Relaxed structures from a DFT study of the aqueous equilibrium [Cu(H2O)6]²⁺ + CH3O3S⁻ ⇌ [Cu(CH3O3S)(H2O)5]⁺ + H2O; ligand, in any protonation state: methanesulfonate

They can include metastable forms and fragments. Learned potentials proposed many of the starting structures.

A dissolved species (1 C, 1 Cu, 13 H, 8 O and 1 S atoms, charge +1, doublet), relaxed in B3LYP-D4 in a continuum of water:
24
pbc="F F F"
Cu -0.034 0.798 -0.598
O -0.642 -2.772 -0.221
S -0.021 -1.976 0.836
C -0.551 -2.61 2.394
O -0.515 -0.559 0.813
O 1.447 -2.005 0.8
H -1.647 -2.562 2.431
H -0.205 -3.651 2.463
H -0.103 -1.998 3.188
O 1.936 0.355 -0.469
O -2.01 1.233 -0.799
O 0.065 2.398 1.078
O -0.338 -0.788 -2.285
O 0.404 2.208 -1.994
H 0.287 2.014 1.942
H 1.354 2.41 -2.055
H -0.501 -1.644 -1.841
H -2.272 1.394 -1.721
H 2.418 1.011 0.063
H -2.255 2.04 -0.315
H -0.035 3.061 -1.837
H 0.458 -0.933 -2.82
H 0.738 3.081 0.932
H 2.021 -0.504 0.015

A dissolved species (1 C, 1 Cu, 11 H, 7 O and 1 S atoms, charge +1, doublet), relaxed in B3LYP-D4 in a continuum of water:
21
pbc="F F F"
Cu -0.452 1.108 0.197
O -0.919 -0.667 0.935
S -0.042 -1.818 1.352
C 0.306 -2.721 -0.127
O -0.767 -2.69 2.258
O 1.235 -1.318 1.877
H -0.646 -3.06 -0.554
H 0.832 -2.055 -0.823
H 0.937 -3.578 0.144
O -2.199 1.033 -0.783
O -0.448 3.101 -0.1
O 0.801 0.564 -1.579
O 1.079 1.309 1.454
H 0.401 -0.124 -2.134
H 1.857 1.742 1.064
H -2.228 1.526 -1.621
H -0.727 3.383 -0.988
H -2.466 0.123 -1
H 1.675 0.213 -1.342
H 1.362 0.394 1.716
H 0.411 3.532 0.055

A dissolved species (1 C, 1 Cu, 9 H, 6 O and 1 S atoms, charge +1, doublet), relaxed in B3LYP-D4 in a continuum of water:
18
pbc="F F F"
Cu 0.388 1.13 -0.3
O -1.254 0.118 -0.048
S -1.598 -0.998 0.913
C -0.904 -2.459 0.205
O -0.937 -0.77 2.203
O -3.036 -1.151 0.983
H 0.182 -2.319 0.115
H -1.132 -3.299 0.875
H -1.361 -2.613 -0.781
O 0.802 1.146 1.62
O 1.924 2.328 -0.646
O -0.072 1.2 -2.224
H 2.625 2.339 0.029
H -0.673 0.486 -2.499
H 0.271 0.436 2.07
H 2.375 2.223 -1.503
H 0.664 1.202 -2.861
H 1.736 1.001 1.848

A dissolved species (1 C, 1 Cu, 13 H, 8 O and 1 S atoms, charge +1, doublet), relaxed in B3LYP-D4 in a continuum of water:
24
pbc="F F F"
Cu -0.035 0.785 -0.621
O -0.382 -2.819 -0.211
S 0.062 -1.953 0.88
C -0.567 -2.6 2.396
O -0.542 -0.584 0.769
O 1.523 -1.858 0.991
H -0.248 -1.94 3.213
H -1.662 -2.639 2.327
H -0.15 -3.608 2.523
O 1.942 0.505 -0.287
O -2.009 1.053 -1.027
O -0.259 2.413 1.017
O -0.047 -0.849 -2.286
O 0.424 2.206 -1.999
H -0.189 2.043 1.911
H 1.363 2.458 -2.005
H 0.805 -0.935 -2.74
H -2.195 1.116 -1.979
H 2.32 1.209 0.266
H -2.353 1.876 -0.64
H -0.068 3.036 -1.875
H -0.183 -1.707 -1.839
H 0.403 3.123 0.99
H 2.045 -0.333 0.229

A dissolved species (1 C, 1 Cu, 11 H, 7 O and 1 S atoms, charge +1, doublet), relaxed in B3LYP-D4 in a continuum of water:
21
pbc="F F F"
Cu -0.45 1.109 0.207
O -0.898 -0.66 0.968
S -0.003 -1.809 1.348
C 0.257 -2.73 -0.137
O -0.679 -2.667 2.304
O 1.304 -1.307 1.794
H -0.72 -3.077 -0.5
H 0.737 -2.074 -0.873
H 0.905 -3.583 0.106
O -2.182 0.997 -0.795
O -0.459 3.099 -0.109
O 0.85 0.568 -1.536
O 1.063 1.337 1.485
H 0.439 -0.077 -2.135
H 1.819 1.83 1.124
H -2.202 1.471 -1.644
H -0.849 3.376 -0.956
H -2.438 0.08 -0.994
H 1.699 0.168 -1.288
H 1.39 0.427 1.705
H 0.417 3.522 -0.072

A dissolved species (1 C, 1 Cu, 9 H, 6 O and 1 S atoms, charge +1, doublet), relaxed in B3LYP-D4 in a continuum of water:
18
pbc="F F F"
Cu 0.386 1.132 -0.287
O -1.266 0.132 -0.051
S -1.609 -0.998 0.895
C -0.887 -2.443 0.182
O -0.968 -0.773 2.196
O -3.047 -1.168 0.944
H 0.198 -2.287 0.107
H -1.111 -3.291 0.843
H -1.33 -2.594 -0.81
O 0.768 1.156 1.638
O 1.942 2.312 -0.609
O -0.044 1.196 -2.218
H 2.68 2.235 0.021
H -0.693 0.52 -2.482
H 0.24 0.441 2.082
H 2.339 2.285 -1.498
H 0.702 1.118 -2.838
H 1.7 1.028 1.886

A dissolved species (1 C, 1 Cu, 9 H, 6 O and 1 S atoms, charge +1, doublet), relaxed in B3LYP-D4 in a continuum of water:
18
pbc="F F F"
Cu 0.38 1.131 -0.304
O -1.263 0.124 -0.037
S -1.594 -0.995 0.926
C -0.885 -2.449 0.217
O -0.932 -0.759 2.215
O -3.03 -1.163 0.999
H 0.198 -2.296 0.122
H -1.1 -3.29 0.891
H -1.345 -2.61 -0.766
O 0.813 1.145 1.611
O 1.929 2.307 -0.671
O -0.104 1.214 -2.222
H 2.631 2.319 0.003
H -0.728 0.516 -2.489
H 0.281 0.439 2.067
H 2.377 2.185 -1.527
H 0.627 1.191 -2.865
H 1.749 0.991 1.829

A dissolved species with 12 outer waters (1 C, 1 Cu, 37 H, 20 O and 1 S atoms, charge +1, doublet), relaxed in B3LYP-D4 in a continuum of water:
60
pbc="F F F"
Cu -0.205 0.03 -0.351
O -0.139 -4.206 0.363
S -0.123 -2.931 1.078
C -1.144 -3.099 2.508
O -0.732 -1.854 0.258
O 1.225 -2.55 1.54
H -1.167 -2.132 3.027
H -2.151 -3.383 2.178
H -0.709 -3.877 3.149
O 1.727 -0.327 0.017
O -2.159 0.303 -0.727
O -0.404 0.863 1.854
O 0.164 -0.995 -2.577
O 0.199 1.753 -1.289
H 0.166 0.343 2.471
H 1.164 1.942 -1.463
H 1.033 -0.648 -2.879
H -2.319 0.222 -1.711
H 2.193 0.435 0.456
H -2.518 1.184 -0.442
H -0.188 2.573 -0.89
H 0.305 -1.964 -2.487
H -0.015 1.767 1.885
H 1.782 -1.092 0.63
O 2.79 2.167 -1.793
H 2.941 1.293 -2.223
H 3.089 2.067 -0.866
O 0.81 -3.676 -2.21
H 0.435 -4.015 -1.368
H 0.666 -4.369 -2.871
O 2.948 1.846 0.985
H 3.653 1.799 1.647
H 2.257 2.451 1.35
O 2.812 -0.259 -3.111
H 3.193 -0.287 -4.002
H 3.108 -1.096 -2.667
O 1.246 -0.572 3.544
H 1.385 -1.33 2.94
H 2.103 -0.119 3.575
O -2.272 -0.158 -3.343
H -2.23 0.63 -3.907
H -1.336 -0.47 -3.253
O 0.823 3.344 1.824
H 0.226 3.745 1.146
H 0.792 3.926 2.599
O -0.924 3.94 -0.142
H -1.819 3.572 0.07
H -1.067 4.75 -0.655
O 3.358 -2.622 -1.857
H 3.448 -2.451 -0.907
H 2.478 -3.056 -1.951
O -3.038 1.002 2.581
H -2.066 0.919 2.418
H -3.414 0.201 2.152
O -3.852 -1.176 0.974
H -4.756 -1.07 0.643
H -3.282 -0.776 0.281
O -3.175 2.557 0.382
H -3.239 2.095 1.263
H -4.073 2.84 0.152
